Relaxed point defects in ScAl3N4 (Amm2)

Each is one defect in a periodic cell, named by the atoms that it adds and removes. Nearby atoms may have rearranged, and its site needn't be the most stable one. Unless it was free, the lattice is the bulk crystal's, which may come from another functional.

Pd in place of one Sc atom (Al54N72PdSc17, charge +3), relaxed in r2SCAN:
144
Lattice="-6.3472 9.5795 -4.5052 -6.3472 -9.5795 -4.5052 -6.3472 6.3864 9.0103" pbc="T T T"
N -11.258 -0.003 -7.755
Al -11.154 -1.663 -6.723
Al -14.246 1.657 -6.723
Al -11.152 1.656 -6.724
N -9.523 -4.883 -5.686
N -9.554 -1.487 -5.748
N -12.698 1.516 -5.67
N -9.552 1.481 -5.749
N -9.52 4.876 -5.687
Al -6.346 -6.359 -4.459
Sc -9.522 -3.18 -4.518
Al -12.695 -0.004 -4.494
Al -9.54 -0.003 -4.531
Sc -12.7 3.212 -4.472
Sc -9.524 3.174 -4.516
Al -9.537 6.378 -4.516
Al -6.348 6.35 -4.458
N -7.931 -6.392 -3.378
N -4.762 -6.389 -3.374
N -11.108 -0.004 -3.377
N -7.952 -0.003 -3.395
N -4.773 -0.003 -3.381
N -11.106 6.381 -3.371
N -7.931 6.383 -3.375
N -4.766 6.382 -3.372
N -7.933 -3.193 -3.269
N -4.755 -3.19 -3.258
N -7.936 3.184 -3.267
N -4.757 3.183 -3.256
N -11.092 -3.197 -3.248
N -14.306 3.192 -3.244
N -11.096 3.186 -3.25
N -7.797 9.575 -3.248
Al -7.94 -1.611 -2.257
Al -4.786 -1.607 -2.255
Al -7.946 1.605 -2.253
Al -4.789 1.6 -2.254
Al -17.374 4.81 -2.273
Al -11.107 7.996 -2.265
Al -7.934 -4.755 -2.243
Al -4.76 -4.755 -2.238
Al -11.103 -1.614 -2.245
Al -14.278 1.607 -2.24
Al -11.105 1.606 -2.241
Al -7.941 4.743 -2.237
Al -4.764 4.747 -2.236
Al -14.267 4.774 -2.241
Al -11.102 4.765 -2.241
Al -7.897 7.916 -2.216
N -9.515 -4.717 -1.18
N -6.346 -4.706 -1.188
N -12.695 -1.683 -1.185
N -9.518 -1.683 -1.182
N -6.358 -1.688 -1.19
N -3.192 -1.67 -1.172
N -12.694 1.667 -1.18
N -9.523 1.675 -1.178
N -6.361 1.679 -1.191
N -3.192 1.663 -1.174
N -15.858 4.715 -1.159
N -12.689 4.688 -1.181
N -9.519 4.7 -1.176
N -6.35 4.696 -1.188
N -12.672 8.075 -1.184
N -9.491 8.095 -1.232
N -6.35 8.056 -1.162
N -9.494 11.067 -1.231
Al -9.498 -3.196 -0.028
Al -6.348 -3.193 -0.014
Sc -12.688 -0.013 0.013
Sc -9.522 -0.004 0.013
Sc -6.353 -0.003 -0.003
Sc -3.162 -0.002 0.009
Al -15.853 3.182 -0.005
Al -12.687 3.178 -0.01
Al -9.52 3.185 -0.006
Al -6.357 3.184 -0.014
Al -3.192 3.194 -0.013
Sc -15.889 6.383 0.019
Sc -12.696 6.381 -0.007
Sc -9.526 6.395 -0.006
Sc -6.351 6.358 0.033
Al -12.679 9.587 -0.017
Al -9.503 9.58 -0.017
Sc -9.531 12.757 -0.002
N -11.097 -3.197 1.129
N -7.93 -3.198 1.139
N -14.28 3.171 1.142
N -11.11 3.172 1.144
N -7.934 3.189 1.137
N -4.762 3.193 1.129
N -14.271 9.594 1.137
N -11.093 9.596 1.128
N -7.934 9.578 1.133
N -4.74 0 1.238
N -14.303 6.383 1.236
N -11.11 6.387 1.25
N -14.265 -0.038 1.296
N -11.116 -0.039 1.302
N -7.934 -0.006 1.266
N -7.95 6.384 1.26
N -11.114 12.801 1.288
Al -11.023 -1.627 2.236
Al -4.766 1.584 2.238
Al -14.279 4.798 2.237
Al -11.112 4.801 2.25
Al -14.277 7.969 2.237
Al -7.909 -1.588 2.261
Al -14.285 1.564 2.272
Al -11.092 1.569 2.274
Al -7.924 1.582 2.259
Al -7.942 4.798 2.257
Al -4.758 4.801 2.257
Al -11.109 7.969 2.252
Al -7.939 7.965 2.26
Al -14.283 11.202 2.269
Al -11.091 11.198 2.27
N -12.693 -1.581 3.338
N -9.5 -1.531 3.344
N -12.691 1.457 3.326
N -9.509 1.502 3.331
N -6.33 1.518 3.323
N -12.709 4.874 3.307
N -9.53 4.87 3.319
N -6.348 4.874 3.32
N -12.706 7.899 3.306
N -9.528 7.901 3.32
N -12.688 11.309 3.322
N -9.516 11.263 3.333
N -12.697 14.343 3.336
Al -9.5 0.004 4.496
Sc -12.688 3.188 4.493
Sc -9.508 3.195 4.509
Sc -6.347 3.202 4.513
Al -12.709 6.385 4.477
Al -9.549 6.385 4.469
Al -6.348 6.385 4.475
Sc -12.691 9.581 4.497
Sc -9.508 9.573 4.514
N -7.946 6.385 5.628
N -7.919 3.226 5.8
Al -8.016 4.815 6.734
Al -8.014 7.953 6.736
Pd -6.354 6.38 8.991

Pd in place of one Sc atom (Al54N72PdSc17, atomic moments summing to 2.4 μB), relaxed in r2SCAN:
144
Lattice="-6.3472 9.5795 -4.5052 -6.3472 -9.5795 -4.5052 -6.3472 6.3864 9.0103" pbc="T T T"
N -11.126 0.001 -7.703
Al -11.134 -1.598 -6.748
Al -14.258 1.598 -6.747
Al -11.135 1.599 -6.747
N -9.522 -4.88 -5.696
N -9.534 -1.509 -5.701
N -12.696 1.525 -5.667
N -9.534 1.51 -5.7
N -9.521 4.879 -5.698
Sc -9.526 -3.193 -4.51
Al -12.695 0 -4.516
Al -9.532 0 -4.53
Sc -12.695 3.209 -4.49
Sc -9.525 3.193 -4.509
Al -9.52 6.386 -4.525
N -7.932 -6.384 -3.376
N -4.76 -6.384 -3.377
N -11.108 0 -3.372
N -7.94 -0.001 -3.384
N -4.771 -0.001 -3.385
N -11.105 6.385 -3.379
N -7.932 6.382 -3.376
N -4.763 6.383 -3.373
N -7.935 -3.19 -3.26
N -4.766 -3.192 -3.26
N -7.934 3.19 -3.258
N -4.766 3.19 -3.26
N -11.107 -3.197 -3.249
N -14.286 3.194 -3.245
N -11.103 3.196 -3.245
N -7.921 9.579 -3.198
Al -7.933 -4.767 -2.254
Al -4.761 -4.768 -2.253
Al -7.936 -1.611 -2.253
Al -4.765 -1.613 -2.255
Al -7.935 1.61 -2.254
Al -4.765 1.61 -2.256
Al -17.443 4.783 -2.256
Al -7.935 4.767 -2.251
Al -4.763 4.766 -2.251
Al -11.09 8.002 -2.259
Al -11.109 -1.615 -2.25
Al -14.282 1.612 -2.247
Al -11.106 1.613 -2.248
Al -14.283 4.775 -2.245
Al -11.106 4.777 -2.246
Al -7.911 7.981 -2.243
N -9.518 -4.703 -1.191
N -6.347 -4.696 -1.193
N -12.699 -1.687 -1.19
N -9.521 -1.685 -1.191
N -6.349 -1.683 -1.192
N -3.18 -1.691 -1.196
N -12.694 1.683 -1.186
N -9.518 1.684 -1.189
N -6.348 1.682 -1.193
N -3.179 1.689 -1.196
N -15.869 4.697 -1.191
N -12.695 4.702 -1.189
N -9.518 4.701 -1.188
N -6.348 4.695 -1.191
N -12.681 8.074 -1.2
N -9.508 8.071 -1.193
N -6.349 8.057 -1.165
N -9.507 11.089 -1.191
Sc -9.517 -6.386 -0.002
Al -9.518 -3.193 -0.023
Al -6.347 -3.189 -0.019
Sc -12.691 -0.005 0.001
Sc -9.507 -0.002 -0.003
Sc -6.318 -0.001 -0.001
Sc -3.102 -0.001 -0.018
Al -15.87 3.193 -0.018
Al -12.694 3.194 -0.018
Al -9.52 3.192 -0.018
Al -6.347 3.187 -0.02
Al -3.174 3.191 -0.02
Sc -15.946 6.389 -0.018
Sc -12.724 6.391 -0.007
Sc -9.534 6.388 -0.004
Sc -6.354 6.373 0.011
Al -12.687 9.578 -0.025
Al -9.512 9.578 -0.022
N -11.105 -3.195 1.121
N -7.933 -3.194 1.128
N -14.283 3.188 1.127
N -11.108 3.188 1.128
N -7.933 3.191 1.129
N -4.758 3.191 1.127
N -14.277 9.583 1.122
N -11.103 9.584 1.125
N -7.934 9.58 1.134
N -7.915 0 1.246
N -4.709 -0.002 1.235
N -14.333 6.388 1.228
N -11.128 6.387 1.242
N -14.283 -0.007 1.252
N -11.099 -0.006 1.25
N -7.948 6.383 1.255
N -11.106 12.776 1.25
Al -11.09 -1.593 2.248
Al -4.742 1.574 2.246
Al -14.301 4.811 2.237
Al -11.119 4.807 2.244
Al -14.301 7.964 2.239
Al -11.118 7.966 2.245
Al -7.924 -1.578 2.251
Al -14.282 1.574 2.253
Al -11.104 1.573 2.253
Al -7.924 1.577 2.251
Al -7.942 4.803 2.253
Al -4.759 4.803 2.255
Al -7.94 7.965 2.253
Al -14.282 11.196 2.251
Al -11.105 11.196 2.254
N -12.693 -1.464 3.272
N -9.511 -1.502 3.308
N -12.693 1.5 3.314
N -9.514 1.507 3.312
N -6.333 1.507 3.308
N -12.711 4.879 3.3
N -9.532 4.877 3.309
N -6.351 4.874 3.313
N -12.71 7.895 3.301
N -9.532 7.892 3.31
N -12.695 11.272 3.313
N -9.522 11.264 3.318
N -12.697 14.236 3.274
Al -12.694 -0.003 4.501
Al -9.518 0 4.484
Sc -12.698 3.195 4.492
Sc -9.524 3.193 4.498
Sc -6.346 3.19 4.502
Al -12.706 6.386 4.473
Al -9.532 6.385 4.479
Al -6.349 6.383 4.483
Sc -12.698 9.579 4.493
Sc -9.523 9.575 4.5
Al -12.694 12.774 4.501
N -7.941 6.385 5.623
N -7.937 3.197 5.754
Al -7.951 4.784 6.752
Al -7.95 7.985 6.753
Pd -6.349 6.386 8.96

Pd in place of one Sc atom (Al54N72PdSc17, charge +2, atomic moments summing to 0.8 μB), relaxed in r2SCAN:
144
Lattice="-6.3472 9.5795 -4.5052 -6.3472 -9.5795 -4.5052 -6.3472 6.3864 9.0103" pbc="T T T"
N -11.255 -0.001 -7.686
Al -11.155 -1.645 -6.704
Al -14.242 1.641 -6.707
Al -11.153 1.642 -6.706
N -9.521 -4.889 -5.691
N -9.549 -1.495 -5.724
N -9.547 1.492 -5.724
N -9.519 4.88 -5.69
N -12.698 1.531 -5.638
Al -6.342 -6.396 -4.486
Sc -9.519 -3.191 -4.515
Al -12.696 -0.001 -4.482
Al -9.536 -0.002 -4.523
Sc -12.699 3.224 -4.46
Sc -9.523 3.184 -4.509
Al -9.529 6.386 -4.519
Al -6.348 6.387 -4.48
Pd -6.354 9.573 -4.497
N -7.924 -6.405 -3.38
N -4.762 -6.401 -3.375
N -11.105 -0.002 -3.367
N -7.945 -0.002 -3.389
N -4.77 -0.005 -3.386
N -11.103 6.384 -3.373
N -7.929 6.396 -3.372
N -4.77 6.394 -3.368
N -7.924 -3.199 -3.27
N -4.756 -3.194 -3.262
N -7.931 3.19 -3.263
N -4.759 3.184 -3.257
N -11.089 -3.202 -3.245
N -14.305 3.199 -3.234
N -11.093 3.193 -3.24
N -7.801 9.577 -3.182
Al -7.924 -4.767 -2.251
Al -7.93 -1.615 -2.26
Al -4.773 -1.611 -2.258
Al -7.937 1.608 -2.253
Al -4.775 1.6 -2.256
Al -11.1 7.998 -2.26
Al -4.759 -4.763 -2.245
Al -11.099 -1.617 -2.247
Al -14.282 1.614 -2.235
Al -11.103 1.61 -2.238
Al -14.277 4.781 -2.236
Al -11.101 4.773 -2.237
Al -7.935 4.756 -2.239
Al -4.764 4.753 -2.241
Al -7.897 7.934 -2.197
N -9.506 -4.719 -1.191
N -6.342 -4.704 -1.191
N -12.694 -1.687 -1.193
N -9.509 -1.688 -1.191
N -6.348 -1.689 -1.193
N -3.179 -1.669 -1.181
N -12.694 1.674 -1.18
N -9.517 1.679 -1.181
N -6.351 1.676 -1.192
N -3.177 1.658 -1.183
N -15.869 4.722 -1.164
N -12.692 4.697 -1.18
N -9.516 4.703 -1.177
N -6.347 4.694 -1.188
N -12.675 8.075 -1.189
N -9.499 8.087 -1.21
N -9.498 11.073 -1.213
N -6.352 8.047 -1.13
Al -9.495 -3.2 -0.037
Al -6.343 -3.192 -0.017
Sc -12.686 -0.015 0.004
Sc -9.509 -0.008 0.002
Sc -6.329 -0.006 -0.004
Sc -3.115 -0.005 0.013
Al -15.862 3.192 -0.006
Al -12.69 3.183 -0.011
Al -9.518 3.186 -0.009
Al -6.35 3.181 -0.017
Al -3.18 3.184 -0.019
Sc -6.352 6.35 0.043
Sc -15.936 6.387 0.024
Sc -12.718 6.387 -0.004
Sc -9.535 6.392 0.002
Al -12.682 9.585 -0.018
Al -9.509 9.581 -0.01
Sc -9.525 12.763 0
N -11.09 -3.2 1.104
N -7.927 -3.198 1.133
N -14.283 3.176 1.14
N -11.109 3.173 1.14
N -7.931 3.185 1.134
N -4.755 3.187 1.125
N -14.275 9.591 1.134
N -11.101 9.595 1.133
N -7.939 9.581 1.144
N -4.713 -0.003 1.233
N -14.332 6.385 1.235
N -11.128 6.387 1.249
N -14.269 -0.035 1.275
N -11.104 -0.037 1.276
N -7.919 -0.01 1.256
N -7.956 6.38 1.264
N -11.111 12.798 1.274
Al -11.051 -4.768 2.223
Al -11.043 -1.63 2.22
Al -4.752 1.579 2.24
Al -14.292 4.801 2.242
Al -11.119 4.8 2.247
Al -14.29 7.969 2.242
Al -7.914 -1.589 2.257
Al -14.282 1.557 2.262
Al -11.092 1.558 2.261
Al -7.92 1.573 2.253
Al -7.944 4.794 2.255
Al -4.751 4.795 2.255
Al -11.118 7.97 2.251
Al -7.943 7.963 2.26
Al -14.283 11.207 2.262
Al -11.097 11.207 2.266
N -12.689 -1.597 3.287
N -9.508 -1.533 3.331
N -12.688 1.448 3.318
N -9.509 1.494 3.322
N -6.328 1.511 3.315
N -12.713 4.872 3.306
N -9.534 4.866 3.311
N -6.345 4.868 3.31
N -12.712 7.9 3.308
N -9.534 7.898 3.314
N -12.692 11.316 3.322
N -9.523 11.27 3.334
N -12.696 14.357 3.286
Al -9.505 -0.005 4.491
Sc -12.687 3.176 4.485
Sc -9.512 3.189 4.499
Sc -6.345 3.197 4.505
Al -12.708 6.384 4.477
Al -9.547 6.381 4.463
Al -6.346 6.38 4.465
Sc -12.692 9.59 4.493
Sc -9.514 9.573 4.507
N -7.948 6.381 5.605
N -7.925 3.218 5.778
Al -7.991 4.812 6.722
Al -7.988 7.949 6.722

Zn in place of one Al atom (Al26N36Sc9Zn, charge +1, atomic moments summing to 1.5 μB), loosely relaxed in r2SCAN:
72
Lattice="9.5208 0 0 3.1736 0 -9.0103 0 9.5795 -4.5052" pbc="T T T"
N 7.95 9.578 -12.271
Al 11.109 4.771 -11.25
Al 4.815 8.004 -11.321
Al 7.939 7.998 -11.265
Al 11.061 7.997 -11.306
N 3.183 8.092 -10.329
N 3.179 4.732 -10.183
N 6.353 4.698 -10.2
N 9.519 4.696 -10.201
N 6.348 8.074 -10.2
N 9.526 8.072 -10.194
Al 3.172 3.219 -9.013
Al 6.356 3.202 -9.022
Al 9.514 3.206 -9.013
Sc 3.176 6.44 -9.024
Sc 6.351 6.377 -9.017
Sc 9.524 6.376 -9.014
N 4.768 3.205 -7.882
N 7.934 3.197 -7.869
N 11.101 3.21 -7.875
N 4.792 0 -7.804
N 11.097 0.002 -7.777
N 4.75 6.378 -7.769
N 7.938 6.385 -7.765
N 11.125 6.385 -7.764
N 4.869 9.577 -7.756
Al 4.815 1.575 -6.816
Al 7.938 1.578 -6.761
Al 11.061 1.586 -6.801
Al 4.759 4.802 -6.753
Al 7.935 4.81 -6.752
Al 1.593 4.809 -6.747
Al 1.579 7.937 -6.719
Al 4.768 7.925 -6.724
Al 7.939 7.949 -6.748
N 3.182 1.492 -5.825
N 6.348 1.505 -5.695
N 9.525 1.505 -5.692
N 3.178 4.842 -5.675
N 6.348 4.88 -5.694
N 9.524 4.884 -5.692
N 3.178 7.862 -5.686
N 6.358 7.872 -5.684
N 9.512 7.883 -5.675
Zn 3.177 0.001 -4.471
Al 6.359 -0.001 -4.533
Al 9.517 0 -4.526
Sc 3.172 3.135 -4.514
Sc 6.356 3.199 -4.511
Sc 9.523 3.2 -4.512
Al 3.181 6.358 -4.513
Al 6.344 6.373 -4.51
Al 9.519 6.378 -4.511
Sc 3.205 9.571 -4.539
Sc 6.349 9.578 -4.533
N 7.935 0.002 -3.353
N 1.591 6.373 -3.376
N 4.763 6.381 -3.367
N 7.929 6.375 -3.369
N 1.486 0 -3.253
N 1.595 3.192 -3.257
N 4.755 3.193 -3.267
N 7.942 3.199 -3.252
Al 4.758 4.77 -2.254
Al 1.576 1.641 -2.211
Al 4.768 1.648 -2.218
Al 7.938 1.632 -2.239
Al 1.594 4.771 -2.246
N 3.177 1.699 -1.181
N 6.356 1.707 -1.175
N 9.51 1.71 -1.163
Sc 0.006 0.004 -0.012

Zn in place of one Al atom (Al26N36Sc9Zn, atomic moments summing to 0.7 μB), loosely relaxed in r2SCAN:
72
Lattice="9.5208 0 0 3.1736 0 -9.0103 0 9.5795 -4.5052" pbc="T T T"
N 4.783 9.578 -12.301
N 7.932 9.576 -12.268
Al 4.804 8.007 -11.303
Al 7.933 8.003 -11.254
Al 11.06 8.011 -11.299
Al 4.764 4.769 -11.248
Al 11.107 4.774 -11.242
N 3.173 8.075 -10.329
N 3.177 4.738 -10.173
N 6.352 4.702 -10.19
N 9.516 4.707 -10.188
N 6.346 8.074 -10.188
N 9.519 8.08 -10.187
Al 3.169 3.218 -9.009
Al 6.353 3.197 -9.02
Al 9.516 3.206 -9.012
Sc 3.175 6.449 -9.009
Sc 6.35 6.384 -9.004
Sc 9.524 6.39 -9.003
Al 6.349 9.576 -8.993
N 4.767 3.204 -7.878
N 7.932 3.195 -7.865
N 11.1 3.211 -7.868
N 11.08 0.001 -7.795
N 4.752 6.378 -7.753
N 4.865 9.576 -7.771
N 7.937 6.383 -7.75
N 11.121 6.387 -7.749
Al 4.804 1.57 -6.798
Al 7.932 1.57 -6.75
Al 11.06 1.572 -6.795
Al 1.591 4.808 -6.739
Al 4.759 4.799 -6.745
Al 7.934 4.805 -6.742
Al 1.573 7.963 -6.726
Al 4.773 7.954 -6.734
Al 7.935 7.959 -6.737
N 3.172 1.51 -5.826
N 6.347 1.496 -5.685
N 9.518 1.497 -5.685
N 3.177 4.837 -5.666
N 6.346 4.869 -5.682
N 9.522 4.876 -5.681
N 3.177 7.862 -5.685
N 6.356 7.86 -5.674
N 9.511 7.873 -5.665
Al 9.518 0 -4.485
Sc 3.172 3.126 -4.501
Sc 6.353 3.184 -4.499
Sc 9.522 3.187 -4.502
Al 3.179 6.361 -4.513
Al 6.344 6.371 -4.507
Al 9.515 6.376 -4.503
Sc 3.19 9.571 -4.541
Sc 6.328 9.576 -4.541
Zn 3.172 0.001 -4.424
N 1.592 6.371 -3.369
N 4.759 6.381 -3.361
N 7.927 6.374 -3.361
N 1.482 0 -3.264
N 7.933 0.001 -3.348
N 4.756 3.192 -3.252
N 1.591 3.191 -3.244
N 7.941 3.2 -3.241
Al 1.571 1.615 -2.219
Al 4.773 1.617 -2.229
Al 7.935 1.623 -2.231
Al 4.759 4.77 -2.245
N 3.177 1.7 -1.18
N 6.355 1.715 -1.166
N 9.509 1.717 -1.156
Sc 9.517 0.004 -0.014

Zn in place of one Al atom (Al26N36Sc9Zn, charge +3), loosely relaxed in r2SCAN:
72
Lattice="9.5208 0 0 3.1736 0 -9.0103 0 9.5795 -4.5052" pbc="T T T"
N 11.06 9.541 -12.28
Al 11.028 7.917 -11.257
Al 7.908 7.996 -11.277
Al 4.661 7.812 -11.075
N 3.205 4.66 -10.284
N 9.528 4.721 -10.241
N 6.38 4.752 -10.245
N 6.298 8.108 -10.227
N 9.468 8.083 -10.209
N 3.055 7.86 -10.135
Al 3.198 3.205 -9.089
Al 9.511 3.227 -9.086
Al 6.404 3.273 -9.09
Sc 6.349 6.405 -8.987
Sc 9.519 6.393 -9.009
Al 3.16 9.301 -8.953
Al 9.524 9.568 -9.033
Sc 3.168 0.013 -8.93
Sc 3.142 6.213 -8.933
Sc 6.227 0.054 -8.849
N 4.778 3.466 -8.034
N 7.965 3.22 -7.895
N 11.138 3.214 -7.909
N 1.602 9.576 -7.904
N 7.88 0.036 -7.767
N 7.942 6.412 -7.748
N 11.082 6.395 -7.692
N 4.745 6.479 -7.733
N 4.318 0.228 -7.012
Al 10.944 1.603 -6.97
Al 8.026 1.628 -6.765
Zn 5.24 2.103 -6.83
Al 7.937 7.992 -6.75
Al 1.569 4.819 -6.706
Al 7.943 4.83 -6.749
Al 4.775 4.912 -6.731
Al 1.573 7.981 -6.713
Al 4.734 8.019 -6.716
N 3.486 0.859 -6.183
N 9.63 1.515 -5.704
N 6.355 4.897 -5.697
N 9.513 4.886 -5.665
N 6.339 7.917 -5.707
N 6.564 1.551 -5.594
N 3.178 4.848 -5.647
N 3.147 7.994 -5.602
N 9.516 7.963 -5.633
Sc 3.22 3.047 -4.64
Sc 6.28 9.577 -4.563
Al 6.377 0.017 -4.507
Sc 9.552 3.2 -4.491
Al 3.173 6.402 -4.498
Al 6.339 6.407 -4.537
Al 9.49 6.399 -4.516
Sc 6.396 3.255 -4.449
N 4.741 0.031 -3.414
N 7.954 0.003 -3.374
N 1.567 6.436 -3.383
N 4.759 6.415 -3.397
N 7.91 6.38 -3.398
N 1.7 3.154 -3.315
N 4.697 3.185 -3.308
N 7.987 3.177 -3.229
Al 1.624 1.59 -2.258
Al 4.736 1.622 -2.253
Al 7.951 1.595 -2.254
Al 1.633 4.749 -2.291
Al 4.76 4.804 -2.302
Al 7.948 4.779 -2.275
N 9.557 1.628 -1.158
N 6.343 1.695 -1.216
N 3.177 1.649 -1.12

Zn in place of one Al atom (Al26N36Sc9Zn, charge +2, atomic moments summing to 0.7 μB), loosely relaxed in r2SCAN:
72
Lattice="9.5208 0 0 3.1736 0 -9.0103 0 9.5795 -4.5052" pbc="T T T"
N 11.006 9.509 -12.339
Al 11.021 7.934 -11.272
Al 7.891 8.005 -11.267
Al 4.645 7.89 -11.083
N 3.22 4.672 -10.273
N 6.392 4.746 -10.243
N 9.544 4.715 -10.234
N 6.288 8.105 -10.21
N 9.462 8.08 -10.207
N 3.042 7.901 -10.132
Al 3.222 3.21 -9.077
Al 9.545 3.217 -9.069
Al 6.417 3.268 -9.074
Sc 12.638 0.005 -8.962
Sc 6.344 6.403 -8.99
Sc 9.525 6.39 -9.011
Al 3.176 9.371 -8.981
Al 9.533 9.571 -9.035
Sc 3.148 6.247 -8.947
Sc 6.18 0.067 -8.839
N 4.805 3.458 -8.019
N 7.985 3.218 -7.891
N 11.162 3.192 -7.899
N 7.836 0.037 -7.761
N 7.944 6.404 -7.754
N 11.091 6.388 -7.696
N 4.744 6.478 -7.731
N 4.236 0.264 -7.073
Al 11.051 1.541 -6.937
Al 8.038 1.623 -6.757
Zn 5.199 2.057 -6.795
Al 7.937 7.984 -6.75
Al 1.587 4.805 -6.715
Al 7.953 4.825 -6.749
Al 4.788 4.907 -6.735
Al 1.583 7.982 -6.72
Al 4.734 8.023 -6.72
N 3.415 0.978 -6.137
N 9.657 1.501 -5.717
N 6.366 4.901 -5.696
N 9.527 4.879 -5.668
N 6.341 7.91 -5.709
N 9.525 7.937 -5.652
N 6.584 1.562 -5.575
N 3.191 4.851 -5.645
N 3.149 7.997 -5.597
Sc 3.242 3.039 -4.648
Al 6.378 0.024 -4.503
Sc 9.568 3.185 -4.504
Al 3.176 6.406 -4.493
Al 6.346 6.408 -4.535
Al 9.502 6.395 -4.516
Sc 6.415 3.259 -4.446
N 1.612 0.002 -3.396
N 4.75 0.029 -3.397
N 7.964 -0.001 -3.369
N 4.764 6.418 -3.39
N 7.919 6.376 -3.396
N 1.571 6.456 -3.371
N 1.712 3.16 -3.321
N 4.716 3.188 -3.306
N 8.011 3.184 -3.228
Al 1.634 1.599 -2.257
Al 4.753 1.625 -2.253
Al 7.966 1.601 -2.251
Al 1.642 4.759 -2.292
Al 4.773 4.799 -2.297
Al 7.966 4.781 -2.27
N 9.575 1.648 -1.165
N 6.361 1.704 -1.218
N 3.192 1.652 -1.119
Sc 6.231 0.003 -0.065

Zn in place of one Al atom (Al53N72Sc18Zn, charge -1), relaxed in r2SCAN:
144
Lattice="-6.3472 9.5795 -4.5052 -6.3472 -9.5795 -4.5052 -6.3472 6.3864 9.0103" pbc="T T T"
Sc -12.694 0.002 -8.996
N -11.089 0.002 -7.768
Al -11.109 -1.585 -6.765
Al -11.109 1.59 -6.768
N -12.698 1.612 -5.794
N -9.528 -4.869 -5.701
N -9.516 -1.504 -5.694
N -9.52 1.507 -5.693
N -9.531 4.871 -5.701
Sc -9.526 -3.185 -4.505
Sc -6.353 -3.191 -4.509
Zn -12.695 0.003 -4.511
Al -9.523 0 -4.5
Sc -12.695 3.168 -4.502
Sc -9.526 3.187 -4.504
Sc -6.355 3.192 -4.504
Al -9.524 6.378 -4.53
N -7.946 -6.37 -3.398
N -7.912 0.001 -3.363
N -4.76 -0.004 -3.365
N -11.106 6.382 -3.376
N -7.95 6.371 -3.396
N -7.934 -3.192 -3.251
N -4.767 -3.193 -3.254
N -10.99 0.001 -3.276
N -4.768 3.194 -3.251
N -7.954 9.58 -3.266
N -11.097 -3.189 -3.241
N -14.29 3.187 -3.242
N -11.097 3.19 -3.241
N -7.936 3.193 -3.247
Al -4.77 -4.781 -2.256
Al -4.769 4.782 -2.253
Al -11.107 8.001 -2.252
Al -7.938 7.992 -2.264
Al -7.934 -4.777 -2.25
Al -11.091 -1.605 -2.237
Al -7.931 -1.616 -2.241
Al -4.763 -1.618 -2.246
Al -14.297 1.601 -2.242
Al -11.091 1.605 -2.238
Al -7.931 1.617 -2.24
Al -4.761 1.617 -2.249
Al -14.279 4.763 -2.247
Al -11.104 4.768 -2.247
Al -7.935 4.779 -2.247
N -6.351 7.972 -1.286
N -9.517 -4.707 -1.181
N -6.348 -4.705 -1.185
N -12.695 -1.687 -1.179
N -9.502 -1.701 -1.162
N -6.342 -1.691 -1.18
N -3.175 -1.691 -1.193
N -12.695 1.689 -1.18
N -9.502 1.704 -1.162
N -6.341 1.692 -1.181
N -3.174 1.692 -1.193
N -15.867 4.702 -1.187
N -12.692 4.701 -1.185
N -9.519 4.709 -1.18
N -6.349 4.707 -1.183
N -12.696 8.074 -1.191
N -9.528 8.075 -1.192
N -9.527 11.086 -1.19
Al -9.512 -3.203 -0.006
Al -6.345 -3.203 -0.014
Sc -12.699 0.001 -0.007
Sc -9.523 0.001 -0.006
Sc -6.35 0.001 -0.004
Sc -3.182 0.001 -0.011
Al -15.874 3.195 -0.015
Al -12.693 3.192 -0.015
Al -9.512 3.205 -0.006
Al -6.344 3.205 -0.014
Al -3.176 3.204 -0.025
Sc -15.86 6.391 -0.008
Sc -12.688 6.387 -0.004
Sc -9.514 6.399 0.002
Sc -6.348 6.414 0.005
Al -12.701 9.579 -0.016
Al -9.522 9.58 0.001
Sc -9.517 12.762 0.003
N -11.104 -3.195 1.135
N -7.926 -3.2 1.139
N -14.282 3.198 1.13
N -11.105 3.199 1.133
N -7.926 3.203 1.138
N -4.758 3.198 1.13
N -14.289 9.578 1.126
N -11.134 9.577 1.136
N -4.768 0.001 1.25
N -8.053 9.577 1.225
N -14.284 0.001 1.254
N -11.111 0.001 1.252
N -7.935 0.002 1.253
N -14.272 6.387 1.251
N -11.106 6.388 1.257
N -7.943 6.391 1.267
N -11.111 12.772 1.257
Al -1.592 1.59 2.24
Al -11.108 -1.578 2.256
Al -7.933 -1.581 2.25
Al -14.285 1.583 2.253
Al -11.108 1.582 2.252
Al -7.931 1.585 2.25
Al -4.759 1.581 2.255
Al -14.282 4.811 2.258
Al -11.105 4.81 2.259
Al -7.931 4.815 2.261
Al -4.755 4.812 2.259
Al -14.287 7.963 2.258
Al -11.113 7.966 2.263
Al -7.951 7.976 2.268
Al -14.289 11.19 2.254
Al -11.114 11.192 2.26
Al -11.108 14.351 2.261
N -12.693 -1.509 3.318
N -9.517 -1.502 3.309
N -12.695 1.514 3.31
N -9.517 1.514 3.308
N -6.349 1.508 3.316
N -12.691 4.884 3.319
N -9.521 4.876 3.325
N -6.344 4.879 3.323
N -12.701 7.891 3.323
N -9.541 7.879 3.343
N -12.705 11.262 3.316
N -9.538 11.274 3.334
N -12.695 14.284 3.321
Al -12.696 0.004 4.484
Al -9.523 0.005 4.478
Sc -9.524 3.191 4.506
Sc -6.346 3.194 4.504
Al -12.692 6.386 4.497
Al -9.524 6.381 4.501
Al -6.343 6.389 4.491
Sc -9.527 9.581 4.503
Al -12.698 12.772 4.489
N -11.098 0.014 5.61
N -7.932 6.385 5.641
N -11.103 12.765 5.619
N -7.936 3.193 5.759
Al -7.931 4.772 6.764
Al -7.932 8.002 6.762
